Relaxed surfaces of Fe6CoGe (R-3m)

Miller indices refer to the conventional cell with roughly a = 4.0 Å, c = 20.0 Å. A slab's termination, or an adsorbate's site, needn't be the most stable one. Unless it was free, the lattice is the bulk crystal's, which may come from another functional.

A (11-20) slab with H added as an adsorbate (Co5Fe30Ge5H, net moment 84.3 μB), relaxed in RPBE with the first 24 atoms held:
41
Lattice="7.0735 0 0 2.3578 6.7147 0 0 0 22.3077" pbc="T T F"
Ge 4.716 3.357 5.61
Fe 2.361 1.705 5.848
Fe 7.04 2.424 5.814
Fe 2.391 4.29 5.814
Fe 7.071 5.01 5.848
Co 0 0 5.94
Fe 4.724 0.787 5.855
Fe 4.707 5.928 5.855
Fe 3.549 2.483 7.828
Ge 1.179 3.357 7.846
Fe 5.882 4.232 7.828
Co 3.537 0 7.862
Fe 1.194 0.804 7.857
Fe 5.893 1.698 7.874
Fe 3.538 5.017 7.874
Fe 8.237 5.91 7.857
Co 0 0 9.904
Fe 4.715 0.786 9.904
Fe 2.372 1.704 9.904
Fe 7.082 2.46 9.904
Ge 4.716 3.357 9.904
Fe 2.35 4.255 9.904
Fe 7.059 5.011 9.904
Fe 4.717 5.929 9.904
Fe 1.194 0.803 11.948
Fe 5.898 1.706 11.941
Ge 8.248 3.36 11.937
Fe 3.531 5.014 11.944
Co 3.533 0.004 11.952
Fe 3.546 2.481 11.974
Fe 5.882 4.238 11.979
Fe 8.236 5.915 11.953
Co 7.071 0.003 13.866
Fe 4.725 0.801 13.944
Fe 2.353 1.72 13.969
Fe 7.042 2.44 14.015
Fe 2.377 4.275 14.003
Fe 7.059 5.034 13.964
Fe 4.693 5.926 13.952
Ge 4.714 3.36 14.176
H 1.436 3.003 14.916

A (11-20) slab with H added as an adsorbate (Co5Fe30Ge5H, net moment 84.3 μB), relaxed in RPBE with the first 24 atoms held:
41
Lattice="7.0735 0 0 2.3578 6.7147 0 0 0 22.3077" pbc="T T F"
Ge 4.716 3.357 5.61
Fe 2.361 1.705 5.848
Fe 7.04 2.424 5.814
Fe 2.391 4.29 5.814
Fe 7.071 5.01 5.848
Co 0 0 5.94
Fe 4.724 0.787 5.855
Fe 4.707 5.928 5.855
Fe 3.549 2.483 7.828
Ge 1.179 3.357 7.846
Fe 5.882 4.232 7.828
Co 3.537 0 7.862
Fe 1.194 0.804 7.857
Fe 5.893 1.698 7.874
Fe 3.538 5.017 7.874
Fe 8.237 5.91 7.857
Co 0 0 9.904
Fe 4.715 0.786 9.904
Fe 2.372 1.704 9.904
Fe 7.082 2.46 9.904
Ge 4.716 3.357 9.904
Fe 2.35 4.255 9.904
Fe 7.059 5.011 9.904
Fe 4.717 5.929 9.904
Co 3.534 0.004 11.935
Fe 5.882 1.697 11.933
Fe 3.543 5.022 11.939
Fe 8.238 5.914 11.945
Fe 1.19 0.809 11.951
Fe 3.542 2.484 11.975
Ge 8.25 3.367 11.968
Fe 5.881 4.233 11.97
Co 7.071 -0.001 13.863
Fe 4.731 0.807 13.973
Fe 2.348 1.716 13.955
Fe 7.028 2.426 13.978
Fe 2.395 4.3 13.997
Fe 7.059 5.019 13.96
Fe 4.701 5.927 13.969
Ge 4.711 3.356 14.175
H 6.212 6.259 14.931

A (11-20) slab with H added as an adsorbate (Co5Fe30Ge5H, net moment 84.4 μB), relaxed in RPBE with the first 24 atoms held:
41
Lattice="7.0735 0 0 2.3578 6.7147 0 0 0 22.3077" pbc="T T F"
Ge 4.716 3.357 5.61
Fe 2.361 1.705 5.848
Fe 7.04 2.424 5.814
Fe 2.391 4.29 5.814
Fe 7.071 5.01 5.848
Co 0 0 5.94
Fe 4.724 0.787 5.855
Fe 4.707 5.928 5.855
Fe 3.549 2.483 7.828
Ge 1.179 3.357 7.846
Fe 5.882 4.232 7.828
Co 3.537 0 7.862
Fe 1.194 0.804 7.857
Fe 5.893 1.698 7.874
Fe 3.538 5.017 7.874
Fe 8.237 5.91 7.857
Co 0 0 9.904
Fe 4.715 0.786 9.904
Fe 2.372 1.704 9.904
Fe 7.082 2.46 9.904
Ge 4.716 3.357 9.904
Fe 2.35 4.255 9.904
Fe 7.059 5.011 9.904
Fe 4.717 5.929 9.904
Co 3.538 0 11.943
Fe 5.893 1.695 11.936
Fe 3.544 5.011 11.931
Fe 8.241 5.91 11.928
Fe 1.187 0.793 11.962
Fe 3.547 2.484 11.981
Ge 1.179 3.349 11.961
Fe 5.892 4.235 11.984
Fe 4.736 5.914 13.95
Co 9.415 6.688 13.892
Fe 4.711 0.797 13.955
Fe 2.359 1.693 13.951
Fe 7.042 2.395 13.997
Fe 2.408 4.247 14.002
Fe 7.094 5.002 13.954
Ge 4.73 3.358 14.191
H 8.579 5.43 14.915

A (11-20) slab with CH3 added as an adsorbate (CCo5Fe30Ge5H3, net moment 84.2 μB), relaxed in RPBE with the first 24 atoms held:
44
Lattice="7.0735 0 0 2.3578 6.7147 0 0 0 22.3077" pbc="T T F"
Ge 4.716 3.357 5.61
Fe 2.361 1.705 5.848
Fe 7.04 2.424 5.814
Fe 2.391 4.29 5.814
Fe 7.071 5.01 5.848
Co 0 0 5.94
Fe 4.724 0.787 5.855
Fe 4.707 5.928 5.855
Fe 3.549 2.483 7.828
Ge 1.179 3.357 7.846
Fe 5.882 4.232 7.828
Co 3.537 0 7.862
Fe 1.194 0.804 7.857
Fe 5.893 1.698 7.874
Fe 3.538 5.017 7.874
Fe 8.237 5.91 7.857
Co 0 0 9.904
Fe 4.715 0.786 9.904
Fe 2.372 1.704 9.904
Fe 7.082 2.46 9.904
Ge 4.716 3.357 9.904
Fe 2.35 4.255 9.904
Fe 7.059 5.011 9.904
Fe 4.717 5.929 9.904
Fe 1.194 0.796 11.943
Fe 5.904 1.706 11.946
Fe 3.53 5.002 11.946
Fe 8.241 5.915 11.948
Co 5.903 6.705 11.948
Fe 3.547 2.473 11.964
Ge 1.186 3.357 11.954
Fe 5.891 4.235 11.97
Co 0.013 0.011 13.863
Fe 2.388 1.657 13.929
Fe 4.701 5.907 13.937
Fe 4.751 0.79 13.953
Fe 7.074 2.459 14.017
Fe 2.359 4.28 14.042
Fe 7.078 4.998 13.977
Ge 4.699 3.347 14.123
C 7.925 3.862 15.677
H 7.54 2.884 16.058
H 1.87 3.944 16.122
H 7.32 4.64 16.187

A (11-20) slab with CH3 added as an adsorbate (CCo5Fe30Ge5H3, net moment 84.2 μB), relaxed in RPBE with the first 24 atoms held:
44
Lattice="7.0735 0 0 2.3578 6.7147 0 0 0 22.3077" pbc="T T F"
Ge 4.716 3.357 5.61
Fe 2.361 1.705 5.848
Fe 7.04 2.424 5.814
Fe 2.391 4.29 5.814
Fe 7.071 5.01 5.848
Co 0 0 5.94
Fe 4.724 0.787 5.855
Fe 4.707 5.928 5.855
Fe 3.549 2.483 7.828
Ge 1.179 3.357 7.846
Fe 5.882 4.232 7.828
Co 3.537 0 7.862
Fe 1.194 0.804 7.857
Fe 5.893 1.698 7.874
Fe 3.538 5.017 7.874
Fe 8.237 5.91 7.857
Co 0 0 9.904
Fe 4.715 0.786 9.904
Fe 2.372 1.704 9.904
Fe 7.082 2.46 9.904
Ge 4.716 3.357 9.904
Fe 2.35 4.255 9.904
Fe 7.059 5.011 9.904
Fe 4.717 5.929 9.904
Co 3.536 0 11.932
Fe 1.185 0.802 11.942
Fe 5.891 1.701 11.94
Fe 3.536 5.021 11.929
Fe 3.536 2.477 11.979
Ge 8.25 3.36 11.961
Fe 5.889 4.223 11.976
Fe 8.253 5.923 11.96
Co 0.023 0.036 13.921
Fe 4.671 0.795 13.932
Fe 7.089 5.023 13.933
Fe 4.75 5.892 13.927
Fe 2.324 1.706 13.962
Fe 7.049 2.476 14.028
Fe 2.401 4.326 13.98
Ge 4.711 3.345 14.154
C 0.795 1.381 15.649
H 0.422 0.376 15.965
H 1.856 1.409 16.005
H 7.324 2.12 16.269

A (11-20) slab with CH3 added as an adsorbate (CCo5Fe30Ge5H3, net moment 84.3 μB), relaxed in RPBE with the first 24 atoms held:
44
Lattice="7.0735 0 0 2.3578 6.7147 0 0 0 22.3077" pbc="T T F"
Ge 4.716 3.357 5.61
Fe 2.361 1.705 5.848
Fe 7.04 2.424 5.814
Fe 2.391 4.29 5.814
Fe 7.071 5.01 5.848
Co 0 0 5.94
Fe 4.724 0.787 5.855
Fe 4.707 5.928 5.855
Fe 3.549 2.483 7.828
Ge 1.179 3.357 7.846
Fe 5.882 4.232 7.828
Co 3.537 0 7.862
Fe 1.194 0.804 7.857
Fe 5.893 1.698 7.874
Fe 3.538 5.017 7.874
Fe 8.237 5.91 7.857
Co 0 0 9.904
Fe 4.715 0.786 9.904
Fe 2.372 1.704 9.904
Fe 7.082 2.46 9.904
Ge 4.716 3.357 9.904
Fe 2.35 4.255 9.904
Fe 7.059 5.011 9.904
Fe 4.717 5.929 9.904
Co 3.536 0.003 11.945
Fe 1.187 0.812 11.944
Fe 5.873 1.696 11.936
Fe 3.547 5.027 11.944
Fe 8.24 5.918 11.945
Fe 3.534 2.483 11.96
Ge 8.247 3.377 11.968
Fe 5.882 4.237 11.968
Co 0.006 0.011 13.861
Fe 2.327 1.745 13.927
Fe 4.724 0.791 14
Fe 7.017 2.431 13.971
Fe 2.393 4.316 14
Fe 7.056 5.025 13.974
Fe 4.71 5.944 13.989
Ge 4.691 3.346 14.127
C 6.271 6.198 15.666
H 4.357 0.406 16.102
H 6.817 5.357 16.144
H 5.235 6.159 16.078
